Relaxed structures: amorphous Ti51Al27Nb22 oxide

A learned potential made each cell by melting and quenching, and DFT then relaxed it at 0 K.

A cell of the glass, with its volume free (Al9Nb7O65Ti17), relaxed in r2SCAN+rVV10:
98
Lattice="10.3446 0 0 0 10.3446 0 0 0 10.3446" pbc="T T T"
O 3.669 5.459 0.085
Nb 5.751 1.128 0.155
O 5.239 3.176 0.192
Ti 2.82 6.972 0.152
O 1.727 0.652 0.319
O 0.996 6.404 0.329
Nb 10.095 0.275 0.419
O 4.045 8.417 0.404
O 8.777 6.369 0.877
O 0.046 8.679 0.915
O 4.244 1.058 1.128
Ti 3.744 3.873 1.062
O 10.065 2.159 1.204
O 6.29 9.75 1.173
Ti 8.344 3.169 1.371
O 5.915 7.282 1.43
O 7.104 1.702 1.548
Al 0.19 5.814 1.77
Al 2.631 0.87 1.905
O 9.755 4.287 2.15
O 2.825 7.182 2.09
O 2.604 2.687 2.174
O 7.218 4.434 2.219
Ti 7.397 6.616 2.205
O 9.142 10.334 2.252
Ti 4.362 8.272 2.385
O 1.667 4.937 2.535
Al 9.683 8.548 2.536
O 4.435 4.687 2.612
O 7.95 8.272 2.715
Nb 0.783 3.081 2.844
Ti 7.095 10.288 2.834
O 3.413 9.863 2.921
O 1.163 1.037 3.049
O 10.16 6.872 3.125
Al 6.015 4.582 3.469
Ti 2.962 5.905 3.605
O 5.748 8.952 3.671
O 5.905 1.035 3.785
O 9.318 2.285 3.772
O 6.766 6.197 3.891
O 4.44 7.026 3.911
Ti 10.052 0.547 4.107
O 0.136 9.07 4.069
Nb 4.332 0.241 4.636
O 8.129 10.322 4.57
O 3.278 1.577 4.846
O 0.833 3.527 4.751
O 2.119 7.075 4.837
Al 5.982 7.516 4.809
O 5.69 3.922 5.026
O 3.118 4.606 4.995
Ti 0.184 7.403 4.983
O 8.488 4.534 5.347
Ti 9.3 2.974 5.638
O 8.902 7.108 5.722
O 0.096 0.958 5.843
O 3.574 9.163 5.889
Ti 7.328 0.104 6.17
Ti 4.668 4.778 6.17
O 6.614 8.627 6.161
Ti 1.62 4.365 6.282
O 5.589 6.425 6.305
O 0.622 5.998 6.36
O 5.404 0.562 6.507
O 0.878 8.56 6.534
O 8.059 2.029 6.674
Ti 9.127 5.565 6.758
Nb 2.631 7.647 6.885
O 3.067 5.836 7.047
O 10.15 3.868 7.062
O 2.246 3.072 7.382
O 8.563 10.129 7.433
Ti 0.421 10.159 7.385
Al 5.97 7.679 7.51
O 4.974 3.928 7.736
O 2.25 0.14 7.761
Ti 4.233 10.237 7.785
O 7.629 5.044 7.906
O 4.324 8.216 7.961
Al 8.512 1.387 8.379
O 0.08 1.513 8.629
O 9.479 6.693 8.601
O 1.979 7.603 8.787
O 4.001 1.416 8.889
Nb 2.111 1.959 8.925
O 6.827 2.004 8.923
Nb 6.361 3.897 8.964
O 0.065 9.38 9.025
O 6.831 7.642 9.063
O 5.603 9.947 9.175
Ti 7.999 6.096 9.549
Al 0.297 7.694 9.571
O 8.473 0.535 9.969
O 6.285 5.421 10.009
O 2.377 3.286 10.116
O 8.27 3.857 10.07
Al 5.802 8.487 10.303

A cell of the glass, with its volume free (Al9Nb7O65Ti17), relaxed in r2SCAN+rVV10:
98
Lattice="10.5418 0 0 0 10.5418 0 0 0 10.5418" pbc="T T T"
Nb 5.017 4.969 0.148
O 3.707 6.325 0.162
O 5.171 0.672 0.374
Al 4.348 9.681 0.59
Ti 7.234 0.748 0.658
Nb 0.397 4.677 0.79
O 2.606 9.85 0.76
O 0.338 2.859 0.961
O 6.59 5.281 1.035
O 8.948 0.772 1.14
Al 0.118 1.029 1.121
O 7.195 9.46 1.23
Al 8.198 6.069 1.268
O 0.152 9.573 1.284
O 4.27 3.825 1.533
O 4.86 8.79 1.996
O 6.83 1.822 2.073
Ti 8.912 9.261 2.108
O 1.257 5.477 2.221
O 8.776 7.464 2.164
O 9.034 4.718 2.307
O 2.377 7.806 2.356
Ti 1.818 9.647 2.421
O 1.016 0.954 2.67
O 4.856 6.15 2.983
Nb 4.807 4.314 3.279
Ti 4.18 7.855 3.278
Ti 1.292 6.843 3.541
O 3.147 10.124 3.577
O 8.713 10.097 3.607
Ti 6.72 2.101 3.796
O 0.609 8.691 3.836
O 4.836 2.165 3.863
O 6.657 3.987 3.851
Nb 9.215 4.111 4.084
Al 0.885 1.758 4.215
O 0.393 3.441 4.224
O 3.307 4.38 4.306
O 10.193 6.072 4.32
O 8.619 2.268 4.361
Al 3.763 0.934 4.508
O 2.76 7.057 4.641
O 5.285 8.253 4.71
O 2.42 1.95 5.037
O 6.83 0.68 5.065
Al 8.691 0.46 5.184
O 7.775 7.256 5.241
O 0.004 0.677 5.271
Ti 0.454 9.377 5.544
O 8.717 4.731 5.82
Ti 2.566 3.718 5.921
O 4.404 0.246 5.984
Nb 9.301 6.568 6.004
Ti 6.102 7.645 6.111
O 9.176 9.383 6.066
O 1.801 5.425 6.24
O 2.189 9.284 6.236
O 5.893 5.726 6.336
O 0.443 7.598 6.285
Ti 2.476 7.288 6.497
Ti 6.054 0.551 6.798
O 4.033 3.754 6.896
O 6.45 2.651 7.042
O 6.541 9.322 6.989
O 4.216 7.719 7.116
O 8.284 0.873 7.183
O 1.39 3.384 7.429
Ti 5.65 4.423 7.512
Ti 3.216 10.278 7.571
O 8.224 7.424 7.716
O 2.001 0.96 7.802
O 10.05 5.715 7.854
Ti 8.613 9.413 7.914
Al 1.196 5.132 7.98
Nb 8.11 2.556 8.237
O 4.76 0.717 8.313
O 2.336 6.516 8.274
O 7.569 4.531 8.389
O 10.201 9.223 8.65
O 9.838 2.752 8.777
O 5.226 5.889 8.839
Ti 8.533 6.015 8.906
O 2.738 9.036 8.896
Nb 1.321 2.271 9.11
Ti 3.889 7.254 9.074
O 7.572 9.897 9.359
O 5.189 3.488 9.454
Al 4.623 1.826 9.702
O 7.283 1.953 9.723
O 1.323 4.454 9.687
O 5.101 8.563 9.926
O 0.661 0.737 10
O 2.94 2.266 9.96
Ti 1.028 9.035 10.014
O 7.694 7.093 10.256
Al 6.831 8.589 10.261
O 0.859 7.414 10.381
O 9.353 5.375 10.526

A cell of the glass, with its volume free (Al9Nb7O65Ti17), relaxed in r2SCAN+rVV10:
98
Lattice="10.5427 0 0 0 10.5427 0 0 0 10.5427" pbc="T T T"
O 7.326 6.275 0.003
Nb 1.948 2.175 0.24
O 6.957 2.6 0.185
Al 10.453 5.001 0.409
Nb 8.807 1.96 0.522
O 8.968 3.998 0.471
O 3.83 7.176 0.634
Al 0.378 8.278 0.745
Ti 5.167 2.634 0.828
O 5.78 4.469 0.891
O 5.399 0.71 0.999
O 9.895 6.758 1.003
Nb 6.529 9.857 1.393
O 8.128 0.462 1.476
Al 8.167 6.686 1.512
O 2.236 2.259 2.041
O 0.641 4.467 1.961
O 1.021 9.271 2
O 10.091 1.98 2.093
Ti 3.845 7.408 2.392
O 8.031 8.199 2.43
O 5.291 8.736 2.394
O 4.743 3.104 2.609
O 7.596 5.405 2.623
Al 5.778 4.72 2.687
O 2.052 6.779 2.665
O 4.668 6.025 3.018
Ti 0.573 2.563 3.372
O 7.88 2.669 3.371
Nb 0.943 5.578 3.457
O 6.776 10.366 3.521
O 10.015 6.72 3.619
Ti 1.58 9.756 3.613
O 9.644 10.117 3.606
O 4.328 0.685 3.733
Ti 3.481 2.18 3.686
O 3.216 8.925 3.766
O 1.767 1.03 4.007
Nb 8.288 1.032 4.022
O 2.105 3.799 4.045
Nb 9.104 8.401 4.04
Ti 5.111 9.565 4.191
O 10.104 4.115 4.289
Ti 8.155 4.586 4.253
O 6.257 4.336 4.404
O 10.086 1.801 4.817
O 0.698 8.64 4.874
O 5.421 7.89 5.116
O 1.601 5.849 5.366
O 8.371 5.987 5.373
O 8.041 8.771 5.439
O 4.007 2.823 5.456
Al 2.664 4.257 5.692
O 7.738 1.005 5.786
Al 5.445 4.215 5.941
O 5.382 10.325 5.889
O 8.245 3.571 6.137
O 4.041 5.292 6.095
Ti 1.539 7.529 6.111
Ti 10.169 3.131 6.208
O 3.212 7.873 6.593
Nb 4.989 7.049 6.722
Ti 4.937 1.348 6.776
O 1.516 3.493 6.83
O 6.336 5.599 6.782
Ti 7.214 9.83 6.914
O 5.921 2.949 7.061
O 10.072 4.865 7.11
Ti 8.227 5.404 7.154
O 0.278 7.68 7.38
O 9.688 1.949 7.476
O 6.288 8.385 7.609
Ti 7.67 2.331 7.695
O 3.574 1.059 7.789
O 8.776 9.758 7.781
O 6.458 0.791 7.898
O 1.051 10.421 8.057
Ti 1.073 4.724 8.307
O 2.361 5.893 8.273
O 8.244 6.942 8.301
O 7.687 4.059 8.612
Ti 10.006 0.248 8.732
Al 2.678 10.416 8.705
O 4.997 6.739 8.769
Ti 9.967 7.534 8.912
O 3.514 8.943 8.957
O 8.394 1.331 9.313
O 10.346 5.746 9.331
Al 6.628 7.439 9.261
Ti 3.18 7.306 9.487
O 1.134 3.837 9.98
O 9.903 9.096 10.012
O 1.389 7.6 10.05
O 0.052 1.441 10.236
O 2.477 0.504 10.331
O 3.701 2.851 10.329
Al 7.279 4.438 10.379
O 6.695 8.84 10.406

A cell of the glass, with its volume free (Al8Nb8O66Ti17), relaxed in r2SCAN+rVV10:
99
Lattice="10.3832 0 0 0 10.3832 0 0 0 10.3832" pbc="T T T"
O 5.859 5.787 0.062
Al 7.555 6.432 0.1
O 1.871 3.468 0.239
Al 7.916 9.657 0.325
Ti 1.264 5.112 0.443
O 7.004 8.139 0.459
O 2.156 9.15 0.569
O 5.16 3.048 0.662
Al 5.458 8.736 1.172
O 6.428 0.041 1.289
O 3.598 0.906 1.337
Nb 0.49 9.662 1.253
O 7.957 2.46 1.388
O 4.144 7.422 1.412
O 10.263 4.609 1.713
O 8.384 6.279 1.69
Nb 6.27 2.116 1.847
O 8.847 9.957 1.835
O 0.176 7.835 1.952
Ti 8.316 4.389 2.108
O 2.082 5.366 2.4
O 6.573 3.945 2.744
O 1.205 10.335 2.808
Ti 3.077 1.52 2.938
O 1.693 2.628 2.884
Nb 3.362 6.58 2.901
O 5.564 8.864 2.999
Ti 7.467 9.754 3.117
Nb 9.527 7.006 3.332
O 4.519 2.615 3.368
Ti 0.655 4.051 3.368
O 6.67 1.064 3.595
O 9.267 3.458 3.638
O 4.685 5.614 3.686
O 8.053 8.112 3.67
O 2.815 8.123 3.766
O 8.31 5.551 3.895
O 3.377 0.139 4.167
O 0.383 5.76 4.332
Ti 5.35 4.013 4.367
Al 1.654 9.48 4.374
O 0.117 8.399 4.609
Ti 4.657 9.22 4.564
O 8.653 10.38 4.559
O 6.903 3.009 4.995
O 1.009 3.433 5.235
O 0.788 0.363 5.439
Nb 8.325 4.332 5.434
O 6.216 9.713 5.368
Nb 7.39 1.231 5.486
O 6.574 5.308 5.548
O 2.72 5.843 5.656
O 4.698 7.737 5.756
Al 0.321 1.982 5.93
O 8.993 2.375 5.889
Ti 9.437 9.253 5.909
O 2.421 9.026 6.034
O 4.688 3.637 6.077
Ti 1.14 5.083 6.269
O 8.324 7.891 6.373
O 3.21 1.201 6.6
O 9.59 4.931 6.718
Ti 2.806 7.349 6.671
Nb 6.415 7.799 6.754
O 6.082 1.488 6.897
Al 1.837 0.032 7.03
O 8.302 0.236 7.052
Al 5.854 4.688 7.149
O 1 6.844 7.229
Ti 4.28 2.211 7.505
O 7.461 3.993 7.509
O 0.739 1.426 7.623
O 1.801 3.963 7.582
O 0.062 9.343 7.584
O 6.067 6.355 7.78
O 6.306 9.056 8.032
Al 6.653 0.395 8.204
O 3.535 7.244 8.309
O 4.825 3.997 8.461
O 2.461 9.776 8.578
Ti 10.242 7.593 8.696
Ti 9.696 0.499 8.8
Ti 8.805 4.295 8.782
O 5.069 0.938 8.95
O 9.535 2.583 8.903
O 2.937 2.029 9.004
Ti 1.129 2.97 8.958
O 8.745 6.631 9.058
O 0.236 4.739 9.34
O 7.874 0.557 9.482
Nb 3.436 0.351 9.845
O 1.145 7.121 9.883
O 9.511 9.089 9.867
Ti 3.078 7.631 10.011
O 4.489 9.069 10.102
Ti 4.65 4.594 10.159
O 0.467 0.764 10.266
O 8.029 4.56 10.37
O 3.098 5.699 10.379

A cell of the glass, with its volume free (Al10Nb8O69Ti17), relaxed in r2SCAN+rVV10:
104
Lattice="10.6271 0 0 0 10.6271 0 0 0 10.6271" pbc="T T T"
Al 0.619 6.371 0.107
O 1.928 3.84 0.192
O 3.267 8.842 0.205
Ti 1.002 0.771 0.265
Al 10.594 3.583 0.299
O 8.683 4.184 0.309
Ti 5.607 6.399 0.408
O 5.27 10.608 0.627
Ti 7.138 0.795 0.689
O 7.711 9.622 0.681
O 0.202 9.949 1.015
O 4.591 4.806 1.14
Nb 9.272 8.858 1.223
O 2.422 0.95 1.424
Ti 4.267 1.324 1.44
O 10.605 5.088 1.421
O 5.998 2.189 1.504
O 7.066 6.173 1.466
O 1.666 6.753 1.515
Al 2.951 7.979 1.696
O 0.187 2.122 1.779
Ti 8.662 5.411 1.897
O 4.585 7.333 1.981
O 8.198 1.355 2.12
O 3.312 2.973 2.363
O 9.084 7.409 2.389
Al 9.831 0.982 2.866
O 8.075 3.891 2.932
Al 4.361 4.387 2.867
Al 6.939 2.427 2.992
Ti 1.141 5.475 3.026
O 9.277 9.869 2.972
O 2.271 8.79 3.102
O 4.35 0.615 3.159
Ti 1.891 2.148 3.172
O 2.944 5.39 3.359
Al 5.411 7.286 3.531
O 9.754 5.539 3.633
O 0.849 0.554 3.703
O 0.798 3.654 3.711
O 6.799 8.265 3.721
O 5.391 3.181 3.783
O 5.5 5.547 3.96
Ti 8.485 8.617 4.219
O 6.727 1.3 4.413
Ti 1.274 9.48 4.356
O 9.326 1.842 4.457
Nb 9.366 3.824 4.494
Ti 4.789 1.288 4.751
O 1.237 6.263 4.803
O 4.178 7.706 4.796
O 10.487 8.324 4.803
O 2.853 2.149 4.876
Ti 3.038 6.253 5.285
O 7.631 3.749 5.42
O 8.287 9.833 5.442
Al 8.075 0.91 5.475
Nb 5.826 4.274 5.541
Al 10.264 6.676 5.575
O 8.411 7.02 5.561
O 3.701 4.596 5.719
O 2.443 9.789 5.773
O 4.961 10.442 5.822
O 9.915 4.83 5.933
O 5.132 2.604 6.326
Ti 4.295 8.872 6.342
Ti 2.787 3.185 6.605
O 6.042 5.562 6.809
O 2.912 6.911 6.937
O 5.888 8.13 6.902
O 1.264 3.879 7.141
Nb 7.392 7.032 7.143
O 8.217 1.199 7.168
O 0.339 1.111 7.285
O 3.173 1.446 7.396
O 10.436 6.694 7.378
O 0.814 9.021 7.448
Nb 1.762 0.067 7.575
Ti 10.321 4.735 7.864
O 8.234 5.552 8.197
O 8.322 8.201 8.232
O 3.617 8.955 8.2
O 9.223 3.32 8.299
O 3.705 3.756 8.277
Nb 4.936 2.003 8.386
Ti 9.301 1.328 8.545
O 6.494 2.975 8.515
O 5.344 0.268 8.747
Al 2.829 7.374 8.653
Nb 10.213 8.327 8.66
O 9.818 10.112 9.163
Ti 7.658 4.187 9.306
O 1.976 0.179 9.438
O 1.283 7.489 9.464
O 0.213 5.025 9.591
O 3.566 6.131 9.706
O 6.175 5.165 9.816
O 8 1.426 9.93
O 0.049 2.066 9.937
Ti 4.675 9.383 9.879
O 5.739 7.952 10.003
O 4.258 2.328 10.221
Nb 3.548 4.253 10.178
O 9.775 7.47 10.536

A cell of the glass, with its volume free (Al9Nb7O65Ti17), relaxed in r2SCAN+rVV10:
98
Lattice="10.4634 0 0 0 10.4634 0 0 0 10.4634" pbc="T T T"
O 8.015 1.52 0.143
O 9.987 7.618 0.315
Ti 5.399 9.675 0.27
O 3.654 10.228 0.336
O 10.434 2.458 0.4
Al 3.973 4.279 0.456
Ti 1.433 6.307 0.568
O 2.424 1.838 0.719
O 5.723 8.014 0.724
O 7.855 6.545 0.863
O 0.038 5.154 1.014
O 5.437 5.169 0.98
O 7.995 9.584 1.122
O 1.004 10.134 1.244
O 2.613 4.811 1.578
O 5.673 0.432 1.682
Ti 7.743 0.915 1.746
O 4.566 2.957 1.694
O 7.93 3.895 1.668
Nb 8.745 8.032 1.789
Ti 3.825 1.117 1.912
Ti 0.79 1.581 1.866
O 1.504 7.379 2.004
Ti 5.782 6.765 2.064
Ti 6.161 3.879 2.306
O 9.439 1.128 2.484
Nb 9.421 4.453 2.595
Al 1.452 9.268 2.747
O 0.446 3.257 2.812
O 4.294 7.404 2.786
O 3.148 9.999 2.88
O 9.464 6.386 2.985
O 7.177 7.743 3.017
O 2.362 2.057 3.071
O 6.788 2.188 3.137
O 10.077 8.73 3.11
Ti 2.325 3.996 3.176
O 6.013 5.213 3.457
O 7.684 10.327 3.734
O 0.936 0.239 3.837
O 4.324 1.387 3.945
O 1.238 5.267 4.014
Nb 0.575 6.975 3.996
O 1.995 8.225 4.214
Ti 9.517 0.15 4.26
O 8.744 4.273 4.305
Ti 3.921 8.485 4.257
O 5.517 9.424 4.296
Nb 6.039 0.865 4.358
O 3.664 4.338 4.383
Al 2.524 0.898 4.544
Ti 7.298 8.402 4.912
O 4.528 7.044 5.285
O 9.468 1.463 5.409
O 7.77 6.796 5.417
O 8.914 9.191 5.527
O 3.247 10.023 5.538
Al 8.065 5.092 5.688
Nb 4.744 5.222 5.701
O 0.102 7.168 5.752
O 5.976 1.385 6.106
O 1.801 1.567 6.124
O 6.422 4.578 6.061
O 6.43 8.833 6.533
Al 0.13 1.408 6.75
O 4.119 3.579 6.867
O 9.323 4.887 6.923
O 0.471 10.109 6.944
O 1.813 5.182 6.97
Ti 0.201 6.009 7.219
Al 9.593 9.015 7.184
Ti 2.424 10.246 7.173
O 2.567 8.413 7.477
Ti 5.188 2.191 7.613
O 4.212 5.932 7.557
O 3.816 0.997 8.047
Ti 3.011 4.461 8.133
O 9.835 7.524 8.111
O 8.38 9.913 8.148
O 9.608 2.019 8.181
Ti 6.677 8.785 8.247
O 6.746 2.323 8.378
Ti 3.474 7.387 8.634
O 1.583 3.146 8.733
O 7.414 7.173 8.751
Al 7.844 1.02 8.908
O 4.867 8.446 8.9
O 1.727 0.309 9.037
O 0.313 5.508 9.125
O 6.348 10.379 9.321
Al 2.711 1.804 9.375
Nb 10.16 3.458 9.372
O 3.992 3.183 9.452
O 8.564 4.484 9.559
Nb 8.864 6.391 9.662
O 3.05 5.584 9.754
O 2.189 7.922 10.014
Al 1.992 9.65 10.34
